Relaxed surfaces of Th2ZnCdAs2N2 (R3m)

Miller indices refer to the conventional cell with roughly a = 4.1 Å, c = 32.6 Å. A slab's termination, or an adsorbate's site, needn't be the most stable one. Unless it was free, the lattice is the bulk crystal's, which may come from another functional.

A (11-20) slab (10 As, 5 Cd, 10 N, 10 Th and 5 Zn atoms), relaxed in r2SCAN+rVV10:
40
Lattice="7.1177 0 0 2.3726 10.8899 0 0 0 23.8389" pbc="T T F"
As 6.953 3.862 7.265
As 2.4 7.269 7.646
Cd 2.306 4.569 7.766
Th 4.678 1.355 8.02
Zn 7.276 6.286 7.989
Th 4.795 9.496 8.036
N 2.469 0.822 8.064
N 6.984 10.024 8.111
Cd 6.027 4.4 9.663
As 3.579 3.526 9.779
Zn 3.483 6.679 9.762
N 5.947 0.914 9.882
Th 1.205 1.482 9.87
As 5.901 7.227 9.861
Th 8.297 9.389 9.868
N 3.573 9.959 9.913
N 2.378 0.907 11.919
Th 4.75 1.437 11.919
As 7.123 3.67 11.919
Cd 2.487 4.542 11.919
Zn 7.077 6.385 11.919
As 2.354 7.206 11.919
Th 4.775 9.462 11.919
N 7.125 9.983 11.919
N 3.573 9.959 13.926
N 5.947 0.914 13.957
Th 1.205 1.482 13.969
As 5.901 7.227 13.978
Th 8.297 9.389 13.971
As 3.579 3.526 14.06
Zn 3.483 6.679 14.077
Cd 6.027 4.4 14.176
N 6.984 10.024 15.728
N 2.469 0.822 15.775
Th 4.678 1.355 15.819
Zn 7.276 6.286 15.85
Th 4.795 9.496 15.803
Cd 2.306 4.569 16.073
As 2.4 7.269 16.193
As 6.953 3.862 16.574

A (11-20) slab (16 As, 8 Cd, 16 N, 16 Th and 8 Zn atoms), relaxed in r2SCAN+rVV10 with the first 32 atoms held:
64
Lattice="7.1177 0 0 2.3726 10.8899 0 0 0 30.003" pbc="T T F"
N 2.373 0.876 11.919
Th 4.745 1.452 11.919
As 7.118 3.533 11.919
Cd 2.373 4.548 11.919
Zn 7.118 6.508 11.919
As 2.373 7.254 11.919
Th 4.745 9.471 11.919
N 7.118 9.98 11.919
N 5.931 0.876 13.974
Th 1.186 1.452 13.974
As 3.559 3.533 13.974
Cd 5.931 4.548 13.974
Zn 3.559 6.508 13.974
As 5.931 7.254 13.974
Th 8.304 9.471 13.974
N 3.559 9.98 13.974
N 2.373 0.876 16.029
Th 4.745 1.452 16.029
As 7.118 3.533 16.029
Cd 2.373 4.548 16.029
Zn 7.118 6.508 16.029
As 2.373 7.254 16.029
Th 4.745 9.471 16.029
N 7.118 9.98 16.029
N 5.931 0.876 18.084
Th 1.186 1.452 18.084
As 3.559 3.533 18.084
Cd 5.931 4.548 18.084
Zn 3.559 6.508 18.084
As 5.931 7.254 18.084
Th 8.304 9.471 18.084
N 3.559 9.98 18.084
As 6.923 3.856 7.273
Cd 2.287 4.548 7.734
As 2.392 7.254 7.655
Th 4.659 1.359 8.016
Zn 7.263 6.272 7.993
Th 4.784 9.487 8.033
N 2.453 0.813 8.053
N 6.967 10.02 8.107
Cd 6.033 4.38 9.698
As 3.554 3.555 9.778
Zn 3.476 6.611 9.757
N 5.93 0.912 9.87
Th 1.193 1.473 9.861
As 5.892 7.208 9.865
Th 8.281 9.392 9.861
N 3.56 9.955 9.909
N 2.371 0.912 20.133
Th 4.752 1.473 20.142
As 2.334 7.208 20.138
Th 4.722 9.392 20.142
N 7.119 9.955 20.094
As 7.113 3.555 20.225
Zn 7.035 6.611 20.246
Cd 2.474 4.38 20.305
N 3.408 10.02 21.896
N 6.012 0.813 21.95
Th 1.1 1.359 21.987
Zn 3.704 6.272 22.01
Th 8.343 9.487 21.97
Cd 5.846 4.548 22.269
As 5.951 7.254 22.348
As 3.364 3.856 22.73
